Relaxed structures from a DFT study of a Si dangling bond (backed by three O) near the interface of SiO2 on Si(001)

They can include metastable forms and reference structures, such as a clean host or a free molecule. Learned potentials proposed many of the starting structures, and made any amorphous part.

A periodic cell (H5O86Si166, net moment 1 μB), relaxed in r2SCAN:
257
Lattice="12.1738 0 0 0 12.1738 0 -0.3008 0.1299 29.8115" pbc="T T T"
O 0.975 8.326 -0.002
O 5.981 6.07 0.1
Si 9.368 11.248 0.109
O 3.82 1.389 0.208
Si 2.47 8.948 0.401
Si 2.27 0.923 0.536
O 10.428 10.089 0.476
Si 4.493 5.551 0.636
Si 11.736 7.676 0.63
Si 7.124 10.565 0.628
Si 5.299 1.922 0.695
Si 11.917 3.909 0.728
Si 7.469 6.617 0.671
Si 9.569 3.284 0.889
O 9.887 0.306 1.007
Si 2.333 10.982 1.678
Si 3.527 7.34 1.821
Si 6.123 0.08 1.922
Si 1.125 2.435 1.945
Si 7.213 8.589 1.931
Si 10.917 9.432 1.921
Si 8.423 4.965 2.033
Si 12.111 5.868 1.981
Si 4.831 3.736 2.069
Si 9.671 1.395 2.214
Si 4.183 11.562 3.144
Si 5.334 8.01 3.24
Si 0.524 10.418 3.161
Si 2.928 3.142 3.313
Si 1.774 6.642 3.258
Si 9.049 9.094 3.329
Si 7.814 0.69 3.432
Si 11.591 1.784 3.446
Si 6.652 4.285 3.409
Si 10.257 5.556 3.385
Si 1.133 8.551 4.542
Si 3.554 1.222 4.561
Si 6.001 6.181 4.641
Si 4.76 9.806 4.628
Si 10.885 3.68 4.692
Si 2.373 4.919 4.721
Si 8.45 10.963 4.668
Si -0.04 12.111 4.72
Si 7.213 2.483 4.787
Si 9.661 7.345 4.759
Si 1.788 0.612 6.017
Si 5.34 1.837 6.02
Si 0.529 4.309 6.046
Si 4.21 5.532 6.039
Si 11.53 7.974 6.019
Si 2.938 9.159 5.972
Si 6.603 10.371 6.011
Si 10.269 11.56 6.046
Si 9.073 3.075 6.078
Si 7.809 6.739 6.059
Si 9.677 1.232 7.398
Si 1.151 2.458 7.368
Si 4.784 3.679 7.382
Si 8.436 4.906 7.413
Si -0.065 6.138 7.391
Si 3.574 7.357 7.379
Si 7.212 8.563 7.41
Si 10.886 9.759 7.418
Si 2.365 10.969 7.381
Si 5.993 12.198 7.379
Si 7.829 0.643 8.734
Si 11.502 1.861 8.743
Si 2.964 3.082 8.741
Si 10.277 5.526 8.749
Si 1.76 6.73 8.749
Si 4.179 11.576 8.749
Si 6.607 4.276 8.759
Si 5.395 7.943 8.769
Si 9.049 9.15 8.773
Si 0.537 10.398 8.758
Si -0.069 0.057 10.118
Si 3.568 1.25 10.093
Si 7.239 2.463 10.116
Si 10.904 3.696 10.106
Si 2.38 4.903 10.114
Si 5.993 6.097 10.134
Si 9.643 7.31 10.136
Si 1.13 8.553 10.095
Si 4.791 9.77 10.12
Si 8.441 11.003 10.103
Si 5.397 1.85 11.45
Si 2.954 9.142 11.447
Si 1.752 0.665 11.484
Si 9.07 3.107 11.468
Si 0.573 4.282 11.474
Si 4.176 5.499 11.524
Si 7.821 6.684 11.51
Si 11.484 7.932 11.46
Si 6.616 10.403 11.466
Si 10.264 11.633 11.459
Si 6.002 0.056 12.835
Si 9.687 1.304 12.828
Si -0.028 6.108 12.812
Si 7.194 8.555 12.791
Si 10.837 9.773 12.771
Si 2.339 10.966 12.773
Si 1.192 2.489 12.894
Si 4.813 3.641 12.855
Si 8.454 4.869 12.92
Si 3.538 7.352 12.86
Si 8.995 9.205 14.124
Si 0.505 10.332 14.094
Si 4.146 11.556 14.14
Si 7.836 0.756 14.17
Si 11.504 1.912 14.219
Si 10.363 5.52 14.191
Si 5.381 7.984 14.172
Si 3.054 3.016 14.292
Si 6.59 4.229 14.282
Si 1.741 6.7 14.255
Si 9.726 7.41 15.442
Si 8.373 11.072 15.444
Si -0.093 12.161 15.424
Si 5.987 6.165 15.491
Si 3.595 1.107 15.636
Si 10.936 3.725 15.646
Si 2.509 4.895 15.608
Si 1.056 8.552 15.562
Si 4.78 9.786 15.561
Si 7.166 2.404 15.761
Si 7.949 6.6 16.657
Si 10.285 11.447 16.727
Si 1.779 0.107 16.818
Si 2.834 9.355 16.829
Si 6.446 10.934 16.79
Si 8.909 3.57 16.904
Si 0.693 4.333 16.946
Si 11.258 8.471 16.894
Si 5.548 1.06 17.002
Si 4.313 5.581 17.013
O 8.315 5.082 17.154
O 10.741 9.967 17.263
O 2.326 10.825 17.334
O 0.422 5.788 17.629
H 4.801 4.355 17.717
H 10.041 0.161 17.896
O 7.84 7.637 17.911
O 1.265 0.764 18.218
O 1.043 3.352 18.207
O 3.061 8.424 18.173
O 6.888 10.171 18.19
O 9.269 3.126 18.442
O 11.361 7.86 18.405
Si 4.138 7.296 18.659
Si 7.02 8.682 18.823
Si 11.746 6.371 18.871
O 5.527 8.087 18.97
Si 1.586 2.094 19.061
O 10.413 5.49 19.05
Si 4.617 1.362 19.201
O 3.199 2.19 19.249
Si 9.69 4.166 19.623
O 4.351 12.021 19.791
O 3.722 6.659 20.103
O 5.624 2.145 20.202
O 0.486 6.409 20.187
O 7.831 8.807 20.212
O 8.404 4.649 20.445
O 0.792 1.98 20.469
O 10.767 3.418 20.532
O 6.059 5.709 20.812
Si 3.476 11.396 21.036
O 10.595 0.866 21.142
O 8.004 1.466 21.069
O 8.72 11.138 21.124
Si 11.541 2.191 21.204
Si 4.678 6.346 21.382
H 2.061 8.592 21.365
Si 6.561 2.031 21.516
Si 7.268 4.928 21.536
Si 8.119 9.694 21.534
Si 9.111 0.435 21.645
Si 0.57 6.933 21.708
O 4.191 10.089 21.68
O 11.341 7.67 22.035
O 1.836 7.897 21.987
O 6.745 3.513 22.136
O 3.353 0.356 22.192
O 5.061 7.691 22.185
O 3.985 5.236 22.33
O 6.713 9.824 22.313
O 9.193 9.024 22.52
O 5.868 1.069 22.634
Si 5.232 9.242 22.584
O 11.779 2.629 22.744
O 0.744 5.641 22.658
O 7.782 5.845 22.771
Si 4.343 1.134 23.207
O 3.902 2.679 23.17
O 9.968 4.556 23.204
Si 10.403 8.234 23.213
O 9.019 0.524 23.261
Si 3.868 4.226 23.585
Si 10.992 3.494 23.866
Si 8.964 5.646 23.859
O 9.768 7.025 24.093
Si 1.063 5.281 24.195
O 11.293 9.15 24.219
O 4.977 9.418 24.183
O 2.445 4.478 24.299
O 11.289 0.227 24.46
Si 9.836 0.921 24.589
O 4.245 0.439 24.673
O 5.037 4.502 24.68
O 10.079 2.508 24.758
O -0.104 4.302 24.762
O 1.133 6.648 25.035
O 1.692 11.99 24.953
O 4.805 7.042 25.125
O 8.396 5.115 25.267
Si 5.432 8.497 25.442
O 7.06 8.486 25.593
Si 0.217 12.153 25.602
Si 11.178 9.374 25.83
Si 3.083 12.269 25.751
O 9.049 0.425 25.886
Si 4.944 5.612 25.856
O 9.583 9.422 26.086
O -0.245 10.746 26.299
Si 1.114 7.368 26.479
O 2.258 8.514 26.496
O 0.313 1.314 26.559
O 11.86 8.13 26.633
Si 8.069 9.255 26.611
O 2.909 1.39 26.719
Si 7.751 5.067 26.74
O 6.28 5.735 26.746
O 3.306 10.998 26.719
O 3.673 5.253 26.766
O 7.446 10.739 26.817
O 4.817 8.968 26.869
O 7.461 3.542 27.175
Si 3.321 9.472 27.246
Si 8.27 12.083 27.181
Si 1.559 1.924 27.45
O 1.752 3.545 27.61
O 1.381 6.204 27.596
O 7.266 1.026 27.756
Si 2.475 5.003 27.812
O 8.732 5.863 27.762
O 8.17 8.459 28.012
Si 7.287 2.51 28.397
O 9.323 11.721 28.354
Si 8.742 7.145 28.788
O 3.022 9.379 28.837
O 1.277 1.206 28.877
H -0.156 4.28 29.131
O 5.895 2.612 29.237
H 6.035 10.479 29.196
O 8.564 2.792 29.342
O 3.162 5.15 29.275
O 10.272 7.42 29.318

A periodic cell (H5O86Si166, charge +1), relaxed in HSE06:
257
Lattice="12.1738 0 0 0 12.1738 0 -0.3008 0.1299 29.8115" pbc="T T T"
O 0.975 8.329 0.037
O 5.984 6.081 0.133
Si 9.372 11.265 0.137
O 3.806 1.381 0.247
Si 2.463 8.958 0.429
O 10.432 10.113 0.51
Si 2.258 0.924 0.586
Si 5.285 1.913 0.728
Si 4.497 5.562 0.665
Si 7.465 6.626 0.713
Si 11.737 7.688 0.674
Si 7.128 10.574 0.658
Si 11.906 3.914 0.771
Si 9.561 3.294 0.934
O 9.874 0.33 1.025
Si 2.326 10.983 1.713
Si 3.525 7.348 1.843
Si 6.114 0.077 1.952
Si 1.114 2.441 1.983
Si 12.105 5.874 2.016
Si 7.207 8.599 1.961
Si 10.914 9.445 1.95
Si 4.824 3.738 2.087
Si 8.415 4.973 2.07
Si 9.661 1.401 2.246
Si 0.519 10.42 3.191
Si 4.176 11.56 3.17
Si 2.922 3.147 3.335
Si 1.772 6.646 3.279
Si 5.327 8.017 3.261
Si 6.641 4.285 3.432
Si 10.25 5.561 3.412
Si 9.044 9.098 3.352
Si 7.804 0.691 3.456
Si 11.582 1.783 3.472
Si 3.545 1.224 4.575
Si 1.126 8.551 4.559
Si 4.75 9.806 4.649
Si 10.874 3.681 4.707
Si 2.366 4.923 4.739
Si 5.989 6.183 4.654
Si 8.44 10.964 4.686
Si 12.124 12.111 4.743
Si 7.201 2.484 4.806
Si 9.651 7.349 4.779
Si 1.78 0.613 6.028
Si 5.327 1.836 6.031
Si 11.522 7.975 6.03
Si 2.927 9.159 5.985
Si 6.592 10.371 6.023
Si 9.061 3.077 6.088
Si 0.519 4.309 6.054
Si 4.201 5.534 6.051
Si 7.795 6.739 6.067
Si 10.257 11.56 6.059
Si 9.662 1.233 7.403
Si 1.138 2.458 7.371
Si 4.771 3.678 7.387
Si 8.421 4.907 7.416
Si 12.095 6.137 7.393
Si 3.561 7.357 7.385
Si 7.198 8.561 7.414
Si 10.874 9.759 7.423
Si 2.353 10.968 7.387
Si 5.979 12.197 7.385
Si 7.815 0.642 8.734
Si 11.488 1.861 8.74
Si 2.95 3.08 8.74
Si 10.262 5.525 8.745
Si 1.745 6.726 8.746
Si 4.166 11.575 8.75
Si 6.592 4.275 8.758
Si 5.381 7.942 8.768
Si 9.036 9.146 8.769
Si 0.524 10.397 8.756
Si -0.084 0.056 10.108
Si 3.551 1.247 10.088
Si 7.221 2.462 10.111
Si 10.886 3.696 10.096
Si 2.361 4.9 10.106
Si 5.975 6.096 10.126
Si 9.629 7.308 10.127
Si 1.111 8.548 10.084
Si 4.776 9.767 10.115
Si 8.426 10.998 10.091
Si 5.378 1.85 11.44
Si 11.468 7.928 11.447
Si 2.934 9.134 11.429
Si 10.25 11.623 11.44
Si 1.733 0.663 11.472
Si 9.053 3.104 11.454
Si 0.553 4.279 11.459
Si 4.156 5.498 11.509
Si 7.805 6.683 11.491
Si 6.603 10.399 11.453
Si 2.31 10.954 12.746
Si 9.669 1.292 12.797
Si 4.786 3.643 12.838
Si -0.046 6.103 12.795
Si 3.516 7.347 12.841
Si 7.182 8.55 12.772
Si 10.821 9.768 12.754
Si 5.987 12.227 12.814
Si 1.164 2.486 12.874
Si 8.436 4.871 12.895
Si 7.825 0.748 14.141
Si 5.364 7.98 14.138
Si 8.982 9.199 14.104
Si 0.487 10.318 14.078
Si 4.121 11.546 14.093
Si 11.478 1.887 14.19
Si 6.568 4.238 14.247
Si 10.341 5.514 14.164
Si 1.719 6.701 14.237
Si 3.017 3.029 14.267
Si 9.721 7.405 15.417
Si 8.367 11.068 15.421
Si -0.114 12.143 15.407
Si 5.968 6.169 15.464
Si 4.756 9.783 15.513
Si 3.547 1.098 15.568
Si 10.893 3.699 15.596
Si 2.464 4.9 15.6
Si 1.038 8.544 15.554
Si 7.157 2.416 15.705
Si 7.936 6.609 16.62
Si 6.423 10.923 16.733
Si 10.273 11.426 16.715
Si 1.767 0.082 16.786
Si 2.83 9.345 16.799
Si 5.525 1.055 16.868
Si 8.878 3.58 16.878
Si 0.623 4.307 16.9
Si 11.243 8.454 16.89
Si 4.296 5.564 16.98
O 8.288 5.09 17.124
O 10.723 9.948 17.254
O 2.341 10.816 17.311
O 0.245 5.718 17.608
H 4.789 4.344 17.688
H 10.03 0.138 17.885
O 7.842 7.666 17.865
O 0.997 3.316 18.146
O 3.087 8.411 18.14
O 1.277 0.733 18.199
O 6.827 10.179 18.159
O 9.221 3.147 18.427
O 11.338 7.846 18.408
Si 4.155 7.282 18.617
Si 7.014 8.693 18.777
Si 11.64 6.341 18.869
Si 4.614 1.478 19.017
Si 1.554 2.084 19.009
O 5.547 8.047 18.957
O 10.253 5.557 19.122
O 3.174 2.224 19.186
Si 9.629 4.162 19.626
O 4.446 12.179 19.808
O 5.658 2.28 19.99
O 3.74 6.691 20.104
O 0.414 6.283 20.161
O 7.807 8.843 20.177
O 0.773 1.974 20.426
O 10.773 3.441 20.473
O 8.34 4.48 20.534
O 6.062 5.684 20.877
H 2.401 7.928 20.954
O 10.535 0.919 21.112
O 7.885 1.352 21.079
O 8.739 11.131 21.129
Si 11.527 2.213 21.159
Si 6.47 2.017 21.34
Si 4.703 6.4 21.384
Si 4.336 11.856 21.351
Si 8.226 9.649 21.505
Si 7.214 4.828 21.606
Si 0.618 6.865 21.647
Si 9.097 0.425 21.655
O 1.782 7.981 21.687
O 4.569 10.355 21.762
O 5.047 7.795 22.122
O 3.155 0.364 22.227
O 5.474 0.855 22.208
O 6.607 3.391 22.154
O 11.427 7.525 22.15
O 3.989 5.349 22.382
O 9.388 8.989 22.36
O 6.928 9.697 22.464
O 0.923 5.601 22.612
O 11.772 2.641 22.698
Si 5.399 9.263 22.659
O 7.716 5.693 22.867
O 3.936 2.782 23.12
Si 4.088 1.226 23.247
O 9.996 4.585 23.215
Si 10.457 8.183 23.227
O 9.015 0.555 23.265
Si 3.896 4.328 23.619
Si 11.017 3.503 23.841
Si 8.959 5.616 23.907
O 9.671 7.048 24.079
Si 1.108 5.291 24.177
O 11.294 9.118 24.247
O 5.048 9.412 24.227
O 2.491 4.493 24.361
O 11.287 0.238 24.485
Si 9.84 0.938 24.603
O 4.19 0.542 24.685
O 10.104 2.523 24.737
O -0.058 4.302 24.711
O 5.084 4.53 24.689
O 1.135 6.665 25.004
O 1.691 12.02 24.98
O 4.829 7.047 25.175
O 8.467 5.082 25.334
Si 5.467 8.492 25.51
Si 0.209 12.161 25.633
O 7.085 8.485 25.655
Si 3.059 12.28 25.809
O 9.043 0.455 25.894
Si 4.988 5.613 25.902
Si 11.195 9.361 25.854
O 9.609 9.413 26.126
O -0.23 10.74 26.301
Si 1.143 7.362 26.464
O 2.288 8.506 26.488
O 0.318 1.31 26.598
O 11.896 8.124 26.643
Si 8.1 9.261 26.664
O 3.337 10.983 26.698
O 2.904 1.378 26.786
Si 7.793 5.061 26.797
O 3.73 5.203 26.798
O 6.333 5.749 26.758
O 7.482 10.749 26.832
O 4.828 8.971 26.915
O 7.459 3.549 27.225
Si 8.289 12.1 27.207
Si 3.325 9.466 27.27
Si 1.548 1.925 27.508
O 1.766 3.541 27.638
O 1.426 6.187 27.553
O 7.279 1.038 27.771
Si 2.508 4.992 27.83
O 8.754 5.869 27.815
O 8.19 8.467 28.059
Si 7.284 2.509 28.443
O 9.335 11.739 28.378
Si 8.752 7.152 28.842
O 2.992 9.4 28.845
O 1.26 1.212 28.925
H -0.17 4.277 29.171
H 6.044 10.487 29.225
O 5.885 2.584 29.263
O 3.17 5.173 29.291
O 8.55 2.805 29.388
O 10.278 7.429 29.361

A periodic cell (H5O86Si166, net moment 1 μB), relaxed in HSE06:
257
Lattice="12.1738 0 0 0 12.1738 0 -0.3008 0.1299 29.8115" pbc="T T T"
O 0.971 8.331 0.034
O 5.983 6.082 0.132
Si 9.372 11.264 0.133
O 3.824 1.379 0.252
Si 2.465 8.956 0.421
O 10.434 10.116 0.514
Si 2.272 0.924 0.568
Si 4.493 5.56 0.649
Si 5.303 1.917 0.722
Si 7.469 6.626 0.696
Si 11.729 7.686 0.656
Si 7.131 10.572 0.657
Si 11.912 3.914 0.768
Si 9.567 3.297 0.928
O 9.87 0.331 1.023
Si 2.331 10.983 1.705
Si 3.525 7.345 1.837
Si 10.916 9.44 1.947
Si 6.123 0.079 1.951
Si 1.123 2.436 1.973
Si 12.106 5.878 2.007
Si 7.212 8.596 1.956
Si 4.828 3.741 2.079
Si 8.42 4.978 2.063
Si 9.664 1.404 2.241
Si 0.525 10.418 3.186
Si 4.181 11.561 3.165
Si 2.928 3.146 3.329
Si 1.773 6.646 3.274
Si 5.33 8.014 3.255
Si 6.646 4.289 3.425
Si 10.255 5.562 3.408
Si 9.047 9.097 3.351
Si 7.811 0.692 3.457
Si 11.589 1.783 3.465
Si 3.551 1.224 4.572
Si 1.133 8.551 4.559
Si 4.757 9.806 4.645
Si 10.882 3.681 4.704
Si 2.37 4.922 4.734
Si 5.995 6.184 4.653
Si 8.447 10.964 4.686
Si -0.044 12.111 4.739
Si 7.208 2.487 4.802
Si 9.658 7.349 4.779
Si 1.786 0.614 6.026
Si 5.334 1.838 6.03
Si 4.206 5.534 6.049
Si 11.529 7.976 6.032
Si 2.935 9.159 5.985
Si 6.599 10.371 6.023
Si 9.069 3.077 6.087
Si 0.525 4.309 6.054
Si 7.803 6.74 6.069
Si 10.265 11.559 6.06
Si 9.671 1.233 7.404
Si 1.146 2.458 7.373
Si 4.778 3.68 7.387
Si 8.431 4.907 7.418
Si -0.07 6.138 7.397
Si 3.57 7.357 7.386
Si 7.207 8.562 7.418
Si 10.882 9.759 7.427
Si 2.36 10.97 7.387
Si 5.988 12.198 7.385
Si 7.824 0.642 8.736
Si 11.496 1.861 8.745
Si 2.958 3.081 8.742
Si 6.602 4.274 8.759
Si 10.273 5.525 8.751
Si 1.755 6.728 8.751
Si 5.39 7.941 8.772
Si 9.045 9.146 8.776
Si 0.533 10.399 8.762
Si 4.174 11.576 8.751
Si -0.075 0.058 10.116
Si 3.562 1.249 10.091
Si 7.233 2.461 10.113
Si 10.898 3.695 10.105
Si 2.373 4.901 10.111
Si 5.987 6.094 10.132
Si 9.637 7.306 10.135
Si 1.123 8.551 10.091
Si 4.785 9.769 10.116
Si 8.436 11.001 10.099
Si 5.391 1.848 11.442
Si 2.948 9.139 11.438
Si 1.745 0.665 11.478
Si 9.062 3.105 11.461
Si 0.567 4.277 11.468
Si 4.169 5.496 11.516
Si 7.815 6.678 11.504
Si 11.478 7.928 11.453
Si 6.61 10.4 11.457
Si 10.258 11.63 11.452
Si 9.679 1.3 12.816
Si 4.804 3.639 12.844
Si -0.035 6.103 12.802
Si 3.53 7.348 12.845
Si 7.187 8.55 12.776
Si 10.831 9.77 12.759
Si 2.33 10.963 12.759
Si 5.997 12.227 12.821
Si 1.185 2.486 12.887
Si 8.443 4.863 12.913
Si 8.987 9.202 14.104
Si 0.499 10.324 14.079
Si 4.139 11.556 14.116
Si 7.827 0.752 14.154
Si 11.495 1.903 14.205
Si 10.355 5.51 14.175
Si 1.735 6.695 14.239
Si 5.373 7.98 14.151
Si 3.048 3.013 14.281
Si 6.575 4.225 14.272
Si 9.717 7.405 15.415
Si 8.37 11.068 15.423
Si -0.101 12.151 15.407
Si 5.975 6.166 15.476
Si 1.053 8.544 15.545
Si 4.772 9.786 15.529
Si 3.588 1.098 15.614
Si 10.922 3.713 15.628
Si 2.501 4.894 15.594
Si 7.145 2.393 15.741
Si 7.942 6.598 16.634
Si 10.282 11.431 16.709
Si 1.776 0.096 16.794
Si 2.836 9.351 16.802
Si 6.438 10.929 16.755
Si 8.885 3.561 16.876
Si 0.683 4.317 16.921
Si 11.251 8.456 16.866
Si 5.533 1.043 16.985
Si 4.307 5.572 17.001
O 8.293 5.072 17.107
O 10.737 9.95 17.233
O 2.327 10.817 17.303
O 0.4 5.764 17.607
H 4.796 4.345 17.697
H 10.039 0.136 17.882
O 7.848 7.635 17.889
O 3.083 8.416 18.138
O 6.876 10.159 18.149
O 1.267 0.753 18.192
O 1.051 3.331 18.168
O 9.216 3.114 18.417
O 11.341 7.833 18.372
Si 4.153 7.297 18.64
Si 11.703 6.341 18.834
Si 7.03 8.682 18.796
O 5.545 8.069 18.948
Si 1.584 2.081 19.035
O 10.366 5.466 18.986
Si 4.603 1.333 19.196
O 3.195 2.177 19.23
Si 9.663 4.149 19.59
O 4.32 12.009 19.8
O 3.727 6.716 20.119
O 5.625 2.108 20.184
O 0.402 6.338 20.172
O 7.833 8.833 20.185
O 0.779 1.974 20.435
O 8.403 4.64 20.444
O 10.754 3.402 20.477
O 6.08 5.735 20.802
O 10.585 0.869 21.14
O 7.996 1.461 21.095
H 2.4 7.967 21.062
O 8.714 11.145 21.14
Si 3.454 11.388 21.06
Si 11.532 2.192 21.173
Si 4.705 6.357 21.382
Si 6.544 2.02 21.51
Si 7.267 4.921 21.529
Si 8.119 9.694 21.523
Si 9.11 0.437 21.662
Si 0.537 6.959 21.651
O 1.709 8.061 21.722
O 4.215 10.112 21.706
O 6.713 3.513 22.102
O 11.324 7.66 22.059
O 3.345 0.361 22.207
O 5.039 7.698 22.204
O 4.006 5.232 22.301
O 6.722 9.798 22.313
O 9.192 9.02 22.5
O 5.853 1.079 22.642
O 0.797 5.699 22.63
Si 5.236 9.25 22.602
O 11.772 2.653 22.703
O 7.77 5.813 22.782
Si 4.331 1.141 23.217
O 3.896 2.688 23.179
O 9.969 4.57 23.206
Si 10.383 8.235 23.22
O 9.04 0.532 23.277
Si 3.879 4.239 23.57
Si 11.008 3.51 23.841
Si 8.955 5.641 23.868
O 9.729 7.033 24.093
Si 1.084 5.318 24.162
O 11.264 9.149 24.23
O 4.998 9.417 24.201
O 2.463 4.517 24.276
O 11.303 0.242 24.483
Si 9.855 0.938 24.602
O 4.237 0.458 24.689
O 10.111 2.523 24.748
O -0.078 4.327 24.711
O 5.046 4.528 24.66
O 1.147 6.67 25.025
O 1.696 11.996 24.978
O 4.803 7.056 25.163
O 8.407 5.108 25.283
Si 5.435 8.508 25.472
O 7.058 8.502 25.636
Si 0.223 12.153 25.627
Si 11.177 9.369 25.84
Si 3.085 12.279 25.771
O 9.069 0.456 25.906
Si 4.949 5.61 25.858
O 9.59 9.413 26.121
O -0.245 10.74 26.302
Si 1.127 7.371 26.475
O 2.263 8.521 26.514
O 0.322 1.301 26.597
O 11.873 8.127 26.63
Si 8.075 9.269 26.644
O 2.912 1.392 26.746
O 6.286 5.728 26.742
O 3.305 11.007 26.735
Si 7.759 5.073 26.754
O 3.689 5.215 26.767
O 7.472 10.761 26.832
O 4.812 8.986 26.891
O 7.471 3.557 27.21
Si 8.293 12.104 27.199
Si 3.316 9.484 27.266
Si 1.565 1.922 27.479
O 1.756 3.542 27.637
O 1.401 6.198 27.577
O 7.292 1.045 27.776
Si 2.489 4.998 27.815
O 8.725 5.888 27.771
O 8.168 8.478 28.047
Si 7.296 2.521 28.428
O 9.332 11.733 28.379
Si 8.738 7.158 28.808
O 1.288 1.212 28.909
O 3.008 9.392 28.854
H -0.166 4.278 29.169
H 6.041 10.487 29.228
O 5.902 2.596 29.264
O 3.173 5.172 29.275
O 10.264 7.428 29.348
O 8.561 2.82 29.379
